Relaxed surfaces of Li2Sr2Mg15 (R-3m)

Miller indices refer to the conventional cell with roughly a = 10.5 Å, c = 15.4 Å. A slab's termination, or an adsorbate's site, needn't be the most stable one. Unless it was free, the lattice is the bulk crystal's, which may come from another functional.

A (10-11) slab (8 Li, 60 Mg and 8 Sr atoms), relaxed in r2SCAN:
76
Lattice="7.9323 0 0 1.8015 15.7619 0 0 0 31.0797" pbc="T T F"
Mg 1.152 8.123 7.876
Mg 2.409 5.648 8.894
Mg 6.798 9.677 8.887
Mg 5.989 1.692 8.962
Mg 3.285 13.668 8.963
Sr 6.454 5.73 9.053
Sr 7.305 13.622 9.093
Mg 1.795 10.793 9.217
Mg 2.978 0.555 9.28
Mg 0.893 2.796 9.313
Mg 3.824 8.448 9.271
Mg 3.809 3.378 10.377
Mg 4.703 11.293 10.403
Li 9.714 15.746 10.886
Li 8.775 7.823 10.968
Mg 4.862 0.782 11.632
Mg 6.728 3.143 11.636
Mg 1.335 4.726 11.609
Mg 3.887 6.317 11.597
Mg 5.764 8.653 11.577
Mg 7.624 11.016 11.612
Mg 2.22 12.625 11.602
Mg 4.786 14.215 11.649
Li 2.713 9.51 12.314
Li 1.831 1.62 12.365
Mg 6.8 6.064 12.858
Mg 7.705 13.949 12.854
Mg 6.734 1.044 13.976
Mg 1.795 6.558 13.963
Mg 7.613 8.92 13.955
Mg 2.697 14.446 13.969
Sr 4.194 3.733 14.275
Mg 8.232 3.803 14.345
Mg 4.698 7.741 14.312
Sr 5.08 11.617 14.266
Mg 9.118 11.678 14.323
Mg 5.621 15.62 14.358
Mg 2.244 9.087 15.523
Mg 1.359 1.205 15.556
Mg 3.304 6.489 16.735
Mg 7.716 10.433 16.722
Mg 6.837 2.551 16.768
Sr 7.341 6.559 16.805
Mg 4.219 14.376 16.757
Sr 8.257 14.437 16.813
Mg 3.922 1.372 17.124
Mg 1.808 3.734 17.117
Mg 4.801 9.248 17.104
Mg 2.708 11.607 17.11
Mg 4.735 4.228 18.222
Mg 5.632 12.104 18.226
Li 1.772 8.672 18.715
Li 0.89 0.781 18.766
Mg 4.807 7.149 19.444
Mg 6.674 9.51 19.447
Mg 8.551 11.839 19.431
Mg 5.771 1.639 19.502
Mg 7.648 3.975 19.482
Mg 2.268 5.566 19.471
Mg 3.185 13.429 19.478
Mg 5.712 15.038 19.468
Li 2.76 2.468 20.112
Li 3.623 10.307 20.194
Mg 7.726 6.914 20.702
Mg 8.634 14.761 20.677
Mg 7.711 1.844 21.809
Mg 2.71 7.496 21.766
Mg 8.557 9.736 21.8
Mg 3.609 15.261 21.863
Sr 5.082 4.562 22.027
Sr 6.032 12.432 21.986
Mg 5.547 8.6 22.117
Mg 2.12 12.386 22.117
Mg 4.737 0.615 22.193
Mg 1.195 4.644 22.185
Mg 2.451 2.169 23.204

A (10-11) slab (4 Li, 30 Mg and 4 Sr atoms), relaxed in r2SCAN with the first 13 atoms held:
38
Lattice="7.9323 0 0 -0.9008 7.881 0 0 0 29.8723" pbc="T T F"
Li 6.093 1.641 12.375
Mg 1.114 6.083 12.84
Mg 1.204 1.044 13.967
Mg 6.131 6.566 13.967
Sr 3.732 3.748 14.278
Mg -0.29 3.808 14.332
Mg 3.215 7.736 14.332
Mg 6.581 1.206 15.54
Mg 1.114 2.556 16.747
Mg 4.619 6.484 16.747
Sr 0.598 6.544 16.802
Mg 4.026 1.367 17.113
Mg 6.131 3.726 17.113
Mg 7.663 0.241 7.857
Mg 2.02 1.79 8.888
Mg 5.482 5.67 8.888
Sr 1.473 5.763 9.047
Mg 4.988 0.574 9.264
Mg 7.028 2.86 9.264
Mg 4.105 3.415 10.413
Li -0.867 7.851 10.974
Mg 3.064 0.794 11.591
Mg 1.186 3.147 11.613
Mg 6.59 4.747 11.591
Mg 4.04 6.345 11.613
Mg 3.211 4.212 18.237
Li 7.046 0.791 18.746
Mg 2.157 1.636 19.476
Mg 0.276 3.97 19.456
Mg 5.651 5.552 19.476
Mg 3.118 7.156 19.456
Li 5.202 2.436 20.232
Mg 0.181 6.915 20.719
Mg 0.242 1.858 21.823
Mg 5.213 7.429 21.823
Sr 2.798 4.581 21.993
Mg 3.281 0.707 22.14
Mg 6.702 4.541 22.14

A (0001) slab (6 Li, 45 Mg and 6 Sr atoms), relaxed in r2SCAN with the first 19 atoms held:
57
Lattice="10.5618 0 0 -5.2809 9.1468 0 0 0 29.2392" pbc="T T F"
Sr 0 6.098 12.773
Mg 3.161 0 12.86
Mg 7.4 0 12.86
Mg -1.581 2.738 12.86
Mg 1.581 2.738 12.86
Sr 5.281 3.049 12.946
Mg -3.7 6.409 12.86
Mg 3.7 6.409 12.86
Li 0 0 14.326
Mg 5.281 0.01 15.212
Mg 2.649 4.569 15.212
Mg 7.913 4.569 15.212
Mg 0 3.049 15.396
Mg -2.64 7.622 15.396
Mg 2.64 7.622 15.396
Mg 2.649 1.529 15.581
Mg 7.913 1.529 15.581
Mg 5.281 6.088 15.581
Li 0 6.098 16.466
Mg 3.708 0.261 7.771
Mg 6.854 0.261 7.771
Mg 2.08 3.08 7.771
Mg 8.482 3.08 7.771
Mg 3.653 5.805 7.771
Mg 6.908 5.805 7.771
Sr 0 0 7.886
Sr 0 6.098 8.132
Li 5.281 3.049 8.958
Mg 0 3.037 10.154
Mg -2.65 7.628 10.154
Mg 2.65 7.628 10.154
Mg 2.652 1.531 10.302
Mg 7.91 1.531 10.302
Mg 5.281 6.085 10.302
Mg -2.636 4.576 10.503
Mg 2.636 4.576 10.503
Mg 0 9.142 10.503
Li 0 0 11.456
Sr 5.281 3.049 17.843
Mg -1.576 3.404 17.937
Mg 1.576 3.404 17.937
Mg -3.121 6.081 17.937
Mg 3.121 6.081 17.937
Mg -1.546 8.809 17.937
Mg 1.546 8.809 17.937
Sr 0 0 18.005
Li 0 6.098 19.579
Mg 2.717 1.569 20.223
Mg 7.845 1.569 20.223
Mg 5.281 6.01 20.223
Mg 5.281 0.013 20.6
Mg 0 2.985 20.561
Mg 2.651 4.567 20.6
Mg 7.911 4.567 20.6
Mg -2.696 7.655 20.561
Mg 2.696 7.655 20.561
Li 5.281 3.049 21.493

A (11-20) slab (4 Li, 30 Mg and 4 Sr atoms), relaxed in r2SCAN with the first 16 atoms held:
38
Lattice="7.9323 0 0 1.8015 11.6998 0 0 0 24.3811" pbc="T T F"
Mg 2.916 1.114 10.349
Mg 0.45 2.925 10.34
Mg 5.917 4.736 10.332
Mg 3.817 6.964 10.332
Mg 1.351 8.775 10.34
Mg 6.818 10.586 10.349
Mg 0 0 10.861
Mg 3.005 4.099 11.4
Mg 6.728 7.601 11.4
Mg 1.512 1.802 12.981
Sr 5.533 1.884 12.981
Li 7.895 4.722 12.981
Mg 4.867 5.85 12.981
Li 1.839 6.977 12.981
Sr 4.201 9.816 12.981
Mg 8.222 9.898 12.981
Mg 3.966 0 7.639
Mg 7.398 4.07 7.704
Mg 2.336 7.63 7.704
Sr 3.349 4.002 7.839
Sr 6.385 7.698 7.839
Li 0.963 1.154 7.965
Li 8.771 10.546 7.965
Mg 5.871 1.731 9.176
Mg 3.863 9.968 9.176
Mg 0.901 5.85 9.874
Mg 3.087 3.994 14.726
Mg 6.647 7.705 14.726
Mg 0 0 15.103
Mg 2.849 1.007 15.56
Mg 8.328 2.921 15.635
Mg 5.979 4.783 15.593
Mg 3.754 6.916 15.593
Mg 1.406 8.779 15.635
Mg 6.885 10.693 15.56
Mg 0.901 5.85 15.89
Mg 5.615 1.878 16.402
Mg 4.119 9.822 16.402

A (01-11) slab (8 Li, 60 Mg and 8 Sr atoms), relaxed in r2SCAN with the first 33 atoms held:
76
Lattice="10.5618 0 0 -5.2809 17.7566 0 0 0 25.7498" pbc="T T F"
Mg 3.7 1.367 11.353
Mg 6.862 1.367 11.353
Mg -2.649 9.925 11.529
Mg 2.649 9.925 11.529
Sr 0 1.133 11.575
Mg 2.64 4.167 11.62
Mg 7.921 4.167 11.62
Mg -3.161 13.045 11.62
Mg 3.161 13.045 11.62
Sr 5.281 7.2 11.664
Mg -2.649 16.165 11.711
Mg 2.649 16.165 11.711
Mg -1.581 6.966 11.887
Mg 1.581 6.966 11.887
Li 0 14.302 12.375
Mg 5.281 15.066 12.823
Mg 0 9.3 12.927
Mg 5.281 3.534 13.03
Li 0 4.298 13.478
Mg -1.581 11.635 13.967
Mg 1.581 11.635 13.967
Mg 2.649 2.435 14.142
Mg 7.913 2.435 14.142
Mg 3.161 5.555 14.233
Mg 7.4 5.555 14.233
Sr 5.281 11.4 14.189
Mg -2.64 14.434 14.233
Mg 2.64 14.434 14.233
Mg 2.649 8.676 14.324
Mg 7.913 8.676 14.324
Sr 0 17.467 14.278
Mg -3.7 17.233 14.5
Mg 3.7 17.233 14.5
Mg -0.003 0.863 8.034
Mg 5.28 6.236 8.013
Li 5.282 1.406 8.422
Mg 3.686 8.781 8.813
Mg 6.878 8.78 8.809
Mg 2.304 2.795 8.919
Mg 8.262 2.792 8.926
Mg -2.669 17.44 8.936
Mg 2.671 17.439 8.934
Mg -2.516 11.604 8.964
Mg 2.524 11.607 8.965
Mg 2.599 5.917 9.127
Mg 7.96 5.913 9.132
Sr 0.002 8.642 9.093
Sr 5.28 14.742 9.168
Mg -1.554 14.429 9.363
Mg 1.56 14.43 9.357
Li 5.283 3.907 9.937
Mg 0 4.694 10.105
Mg 5.281 11.039 10.334
Mg 0 16.768 10.353
Li 0.006 11.832 10.9
Li -0.005 6.778 14.952
Mg 0.001 1.837 15.49
Mg 5.281 7.549 15.534
Mg 0 13.84 15.792
Li 5.28 14.72 15.923
Mg 1.556 4.172 16.493
Mg 9.005 4.174 16.495
Sr 5.282 3.871 16.706
Mg -2.831 12.71 16.722
Mg 2.83 12.713 16.713
Sr -0.004 10.009 16.767
Mg 2.665 1.18 16.917
Mg 7.897 1.18 16.919
Mg 2.501 7.005 16.905
Mg 8.046 7 16.905
Mg -2.252 15.832 16.9
Mg 2.251 15.834 16.897
Mg 3.697 9.821 16.994
Mg 6.861 9.819 16.995
Li 5.279 17.233 17.427
Mg 5.283 0.053 17.813

A (11-23) slab (6 Li, 45 Mg and 6 Sr atoms), relaxed in r2SCAN with the first 22 atoms held:
57
Lattice="7.9323 0 0 -0.9008 16.8882 0 0 0 27.0974" pbc="T T F"
Mg 2.015 9.079 11.586
Mg 7.482 3.49 11.719
Mg 4.116 14.789 11.852
Mg 1.204 16.012 12.08
Mg 4.927 4.891 12.454
Li 0.037 6.59 12.491
Mg 7.031 9.946 12.454
Mg 2.015 4.11 13.421
Mg 5.52 12.558 13.41
Mg 3.065 6.98 13.549
Sr 1.498 12.587 13.486
Mg 6.581 15.424 13.549
Sr 4.632 1.374 13.611
Mg 0.611 1.402 13.688
Mg 4.116 9.851 13.676
Mg 7.031 4.015 14.644
Li 6.093 7.371 14.606
Mg 1.204 9.07 14.644
Mg 4.026 14.837 15.017
Mg 1.114 16.06 15.245
Mg 6.581 10.47 15.378
Mg 4.116 4.881 15.511
Mg 5.967 0.898 7.902
Mg 2.939 2.195 8.038
Mg -0.455 13.303 8.106
Mg 0.068 2.927 8.778
Li 0.067 16.479 8.756
Mg 5.019 14.852 8.861
Mg 2.038 13.984 9.744
Mg 6.46 5.613 9.769
Mg -0.376 8.42 9.818
Sr 2.381 5.621 9.935
Mg 3.078 16.886 9.904
Sr 4.625 11.288 10.041
Mg 5.05 2.901 10.056
Mg 0.628 11.283 10.052
Li 7.068 0.366 10.941
Mg 2.106 2.093 11.01
Mg 7.051 13.887 11.02
Mg 5.002 7.845 11.385
Mg 1.134 6.118 15.716
Mg 4.027 11.859 16.083
Mg 6.995 0.053 16.182
Li 7.023 13.585 16.153
Mg 5.547 2.644 17.013
Sr 1.562 2.671 16.974
Mg 1.096 11.043 17.047
Sr 3.759 8.336 17.166
Mg 2.189 13.961 17.208
Mg 6.505 5.545 17.26
Mg -0.325 8.345 17.329
Mg 3.187 16.876 17.296
Mg 0.185 15.987 18.188
Mg 6.074 11.022 18.324
Li 5.184 14.298 18.285
Mg 3.198 11.748 19.067
Mg 0.185 13.051 19.183

A (02-21) slab (6 Li, 45 Mg and 6 Sr atoms), relaxed in r2SCAN with the first 19 atoms held:
57
Lattice="10.5618 0 0 -5.2809 10.5945 0 0 0 27.7365" pbc="T T F"
Sr 5.281 8.922 12.08
Mg -1.581 8.75 12.353
Mg 1.581 8.75 12.353
Mg 5.281 0.674 12.785
Mg -2.64 5.972 12.785
Mg 2.64 5.972 12.785
Mg 3.7 3.193 13.217
Mg 6.862 3.193 13.217
Sr 0 3.021 13.49
Mg 2.632 0.414 14.293
Mg 7.93 0.414 14.293
Mg 5.281 5.707 14.307
Li 0 6.558 14.553
Mg -3.161 7.962 14.975
Mg 3.161 7.962 14.975
Li 0 9.367 15.397
Mg 5.281 10.218 15.643
Mg 2.649 4.916 15.657
Mg 7.913 4.916 15.657
Sr 0 4.809 7.936
Mg 3.789 4.722 8.16
Mg 6.773 4.722 8.16
Mg 2.745 1.947 8.361
Mg 7.816 1.947 8.361
Mg 5.281 7.284 8.482
Mg -3.676 9.799 8.962
Mg 3.676 9.799 8.962
Sr 0 9.693 9.221
Mg -2.578 7.031 9.846
Mg 2.578 7.031 9.846
Mg 0 1.716 9.906
Li 5.281 2.594 10.269
Mg 2.139 3.956 10.608
Mg 8.423 3.956 10.608
Li 5.281 5.36 11.1
Mg 2.657 0.943 11.272
Mg 7.905 0.943 11.272
Mg 0 6.235 11.275
Sr 5.281 2.31 16.452
Mg 1.576 2.178 16.691
Mg 8.986 2.178 16.691
Mg 0 4.718 17.137
Mg -2.575 10 17.14
Mg 2.575 10 17.14
Sr 5.281 6.789 17.689
Mg -1.592 7.22 17.736
Mg 1.592 7.22 17.736
Li 0 0.29 18.586
Mg 2.687 4.384 18.689
Mg 7.875 4.384 18.689
Mg 0 9.927 18.841
Mg 2.873 1.385 19.432
Mg 7.689 1.385 19.432
Li 0 2.946 19.63
Mg 5.281 3.272 19.806
Mg -3.484 8.949 19.8
Mg 3.484 8.949 19.8

A (12-32) slab (8 Li, 60 Mg and 8 Sr atoms), relaxed in r2SCAN with the first 28 atoms held:
76
Lattice="11.8377 0 0 1.2072 13.1535 0 0 0 27.7121" pbc="T T F"
Mg 4.167 11.033 11.822
Mg 10.085 11.033 11.822
Mg 1.207 10.615 12.133
Sr 4.422 1.584 12.382
Mg 11.034 8.186 12.416
Mg 8.536 6.245 12.454
Mg 5.582 5.169 12.797
Mg 11.5 5.183 12.787
Li 5.869 8.463 12.789
Mg 10.427 0.129 13.075
Mg 0.604 2.336 13.396
Mg 2.618 4.543 13.717
Li 8.383 9.363 14.003
Mg 2.752 12.643 14.005
Mg 8.671 12.657 13.995
Mg 5.716 11.581 14.338
Sr 8.623 3.089 14.409
Mg 3.218 9.64 14.375
Mg 1.207 7.211 14.659
Mg 4.167 6.793 14.97
Mg 10.085 6.793 14.97
Mg 7.126 6.375 15.28
Sr 11.548 10.497 15.53
Mg 2.618 2.005 15.601
Mg 5.115 3.946 15.564
Mg 5.582 0.943 15.934
Mg 11.5 0.929 15.944
Li 11.788 4.222 15.937
Li 6.716 4.601 7.849
Mg 7.505 7.86 7.809
Mg 1.501 7.88 7.926
Mg 4.457 6.956 8.042
Mg 2.045 4.917 8.091
Sr 8.599 11.551 8.309
Mg 11.876 2.449 8.459
Mg 8.87 2.089 8.551
Mg 2.973 2.041 8.652
Mg 5.937 1.658 9.004
Sr 10.36 5.817 9.264
Mg 2.547 10.571 9.265
Mg 5.152 12.48 9.347
Mg 5.545 9.474 9.556
Mg 11.458 9.464 9.601
Li 11.77 12.756 9.815
Mg 4.471 4.341 9.961
Mg 6.455 6.593 10.282
Mg 8.518 8.782 10.607
Mg 7.472 3.743 10.787
Li 1.274 0.433 10.902
Mg 1.561 3.722 10.861
Mg 7.924 0.715 11.204
Mg 10.418 2.651 11.159
Sr 2.697 7.332 11.239
Mg 7.117 11.43 11.571
Mg 5.694 9.055 16.262
Mg 7.778 11.241 16.549
Mg 8.589 0.302 16.798
Li 2.501 5.082 17.047
Mg 2.733 8.395 17.074
Mg 8.602 8.345 17.194
Mg 9.129 5.339 17.493
Sr 3.948 12.049 17.521
Mg 11.565 7.475 17.612
Mg 7.095 2.997 17.725
Mg 10.028 2.549 18.191
Mg 4.167 2.587 18.225
Mg 1.165 2.146 18.358
Sr 5.66 6.255 18.584
Mg 9.876 10.743 18.688
Mg 12.214 12.815 18.661
Li 6.402 0.106 18.936
Mg 11.791 4.826 19.04
Mg 1.042 9.914 19.066
Mg 6.796 9.996 19.103
Mg 2.082 6.87 19.586
Mg 4.001 9.209 19.733

A (21-31) slab (8 Li, 60 Mg and 8 Sr atoms), relaxed in r2SCAN with the first 29 atoms held:
76
Lattice="7.9323 0 0 2.7023 18.3271 0 0 0 28.5602" pbc="T T F"
Mg 4.807 16.195 12.08
Sr 3.3 3.798 12.214
Mg 7.321 3.876 12.238
Mg 4.717 13.033 12.227
Mg 3.906 9.982 12.424
Mg 2.252 14.765 12.757
Mg 5.828 1.221 13.09
Mg 2.413 7.327 13.276
Sr 6.434 7.405 13.3
Mg 7.719 16.497 13.287
Mg 7.629 13.336 13.433
Mg 2.916 0.303 13.929
Li 8.796 10.124 14.118
Mg 2.702 17.416 14.099
Mg 0.45 2.04 14.443
Mg 5.768 11.204 14.443
Mg 0.901 4.991 14.786
Li 2.74 12.283 14.767
Mg 5.917 3.777 14.956
Mg 3.906 9.071 15.452
Mg 3.817 5.91 15.598
Sr 5.101 15.002 15.585
Mg 9.123 15.08 15.609
Mg 3.005 2.859 15.796
Mg 1.351 7.642 16.128
Mg 7.629 12.425 16.461
Mg 1.512 0.204 16.647
Sr 5.533 0.282 16.671
Mg 6.818 9.374 16.658
Mg 4.706 7.312 7.735
Mg 10.027 16.141 7.879
Mg 7.861 0.784 8.289
Li 1.533 7.767 8.251
Mg 7.705 17.928 8.269
Mg 3.188 4.881 8.806
Mg 2.835 1.762 8.86
Sr 4.163 10.87 8.945
Mg 8.239 10.926 8.86
Mg 4.754 17.062 9.044
Mg 8.451 3.561 9.353
Mg 6.686 8.398 9.734
Mg 5.753 2.248 9.935
Mg 6.016 5.379 9.889
Mg 3.351 14.397 9.879
Sr 7.335 14.486 9.947
Mg 3.805 7.41 10.58
Mg 0.924 6.164 10.809
Li 9.692 17.209 10.842
Mg 3.977 -0.001 11.059
Mg 1.35 9.144 11.066
Li 0.903 1.032 11.441
Mg 1.802 12.105 11.419
Mg 6.811 10.941 11.561
Mg 6.751 6.196 16.826
Mg 4.725 11.459 17.315
Li 7.919 3.027 17.409
Mg 1.815 10.27 17.503
Mg 4.885 4.051 17.792
Mg 2.255 13.253 17.827
Li 1.84 5.215 18.07
Mg 2.689 16.235 18.069
Mg 7.749 14.975 18.426
Sr 4.251 7.943 18.914
Mg 5.54 16.988 18.92
Mg 3.131 1.788 18.975
Mg 8.266 7.902 19.042
Mg 4.926 13.999 19.105
Mg 0.418 0.511 19.562
Mg 6.74 5.38 19.863
Sr 7.372 11.442 19.891
Mg 3.343 11.496 20.034
Mg 8.343 17.577 19.976
Mg 6.041 2.363 20.052
Mg 0.975 3.38 20.46
Mg 3.776 4.535 20.498
Li 2.219 14.651 20.561

A (01-11) slab (16 Li, 120 Mg and 16 Sr atoms), relaxed in r2SCAN:
152
Lattice="18.5252 0 0 6.0216 20.2471 0 0 0 25.8532" pbc="T T F"
Mg 3.838 9.89 8.046
Mg 7.46 3.296 8.053
Mg 6.827 20 8.059
Li 2.885 4.647 8.431
Li 5.82 14.8 8.437
Mg 9.445 1.038 8.814
Mg 10.36 4.093 8.813
Mg 3.335 1.392 8.938
Mg 18.971 2.593 8.922
Mg 13.406 4.42 8.922
Mg 5.052 7.125 8.922
Mg 20.501 7.701 8.916
Mg 14.837 9.212 8.94
Mg 12.469 11.187 8.931
Mg 6.323 11.557 8.945
Mg 21.969 12.726 8.923
Mg 13.351 14.183 8.931
Mg 16.413 14.535 8.935
Mg 23.476 17.835 8.936
Mg 17.827 19.339 8.922
Mg 8.006 17.242 8.953
Sr 15.636 0.862 9.146
Sr 11.247 7.715 9.111
Sr 18.664 10.975 9.135
Sr 14.227 17.763 9.116
Mg 6.412 0.812 9.19
Mg 7.951 5.947 9.171
Mg 9.465 11.259 9.19
Mg 10.803 15.781 9.189
Mg 16.406 4.51 9.336
Mg 17.303 7.494 9.343
Mg 19.409 14.637 9.337
Mg 20.291 17.629 9.341
Li 5.262 3.938 9.972
Li 8.207 14.093 9.979
Mg 7.559 8.833 10.054
Mg 10.54 18.847 10.068
Mg 12.076 1.919 10.289
Mg 19.087 5.339 10.346
Mg 15.13 12.028 10.279
Mg 22.065 15.477 10.372
Li 14.347 6.747 10.871
Li 17.348 16.873 10.87
Mg 2.376 3.167 11.343
Mg 3.273 6.175 11.348
Mg 5.348 13.298 11.374
Mg 6.237 16.315 11.377
Mg 11.769 4.78 11.499
Mg 13.306 9.806 11.535
Mg 14.816 14.889 11.531
Mg 16.267 19.942 11.505
Mg 4.705 1.3 11.648
Mg 14.601 3.387 11.564
Mg 6.252 6.455 11.634
Mg 16.429 9.428 11.56
Sr 4.154 9.784 11.58
Mg 7.713 11.467 11.635
Mg 17.629 13.499 11.564
Mg 9.218 16.571 11.648
Mg 19.402 19.556 11.567
Sr 7.144 19.916 11.596
Mg 17.769 2.944 11.705
Mg 19.311 8.059 11.697
Mg 20.776 13.061 11.702
Mg 22.285 18.199 11.719
Sr 8.418 3.004 11.793
Mg 9.215 6.675 11.931
Mg 10.103 9.679 11.912
Sr 11.442 13.124 11.851
Mg 12.201 16.75 11.914
Mg 13.095 19.749 11.942
Li 16.713 6.059 12.365
Li 19.696 16.166 12.38
Mg 15.927 0.775 12.823
Mg 18.961 10.882 12.811
Mg 11.928 7.482 12.926
Mg 14.933 17.587 12.927
Mg 4.912 4.046 13.03
Mg 7.9 14.186 13.042
Li 7.166 8.903 13.473
Li 10.148 19.009 13.488
Mg 13.766 5.32 13.911
Mg 14.66 8.318 13.94
Mg 16.758 15.389 13.941
Mg 17.646 18.393 13.922
Sr 15.419 11.944 14.002
Sr 12.421 1.817 14.061
Mg 3.07 1.877 14.148
Mg 4.576 6.87 14.134
Mg 16.135 3.522 14.206
Mg 17.643 8.497 14.205
Mg 6.085 12.008 14.151
Mg 19.148 13.602 14.218
Mg 7.55 17.01 14.157
Mg 20.609 18.614 14.219
Mg 6.238 1.434 14.289
Mg 10.594 5.126 14.348
Sr 19.717 5.153 14.257
Mg 7.459 5.513 14.287
Mg 12.045 10.179 14.323
Mg 9.232 11.569 14.289
Mg 13.555 15.263 14.318
Sr 22.707 15.285 14.273
Mg 10.432 15.641 14.293
Mg 9.071 0.041 14.354
Mg 18.463 1.654 14.51
Mg 20.624 8.754 14.476
Mg 21.513 11.77 14.479
Mg 23.588 18.894 14.505
Li 9.513 8.196 14.983
Li 12.514 18.321 14.982
Mg 4.796 9.592 15.481
Mg 7.774 19.73 15.507
Mg 8.764 2.902 15.565
Mg 11.731 13.04 15.574
Mg 16.321 6.221 15.785
Mg 19.302 16.236 15.799
Li 15.578 0.883 15.882
Li 18.654 10.976 15.874
Mg 4.433 0.311 16.517
Mg 6.57 7.44 16.512
Mg 7.452 10.432 16.516
Mg 9.558 17.574 16.51
Sr 5.204 3.959 16.707
Mg 14.428 4.009 16.664
Sr 12.634 7.305 16.737
Mg 16.058 9.288 16.664
Mg 17.396 13.809 16.663
Sr 8.197 14.093 16.718
Sr 15.614 17.353 16.742
Mg 18.91 19.121 16.683
Mg 7.434 0.401 16.931
Mg 1.869 2.228 16.931
Mg 17.504 3.43 16.915
Mg 9.034 5.729 16.931
Mg 3.385 7.233 16.917
Mg 18.855 7.827 16.9
Mg 10.448 10.534 16.918
Mg 13.51 10.886 16.922
Mg 4.892 12.342 16.931
Mg 20.538 13.511 16.908
Mg 14.392 13.881 16.922
Mg 12.024 15.857 16.913
Mg 6.36 17.367 16.937
Mg 21.809 17.943 16.931
Mg 10.479 0.728 17.04
Mg 11.395 3.783 17.039
Li 17.954 0.174 17.423
Li 21.041 10.269 17.416
Mg 13.38 1.525 17.8
Mg 1.509 5.068 17.794
Mg 23.023 15.179 17.807
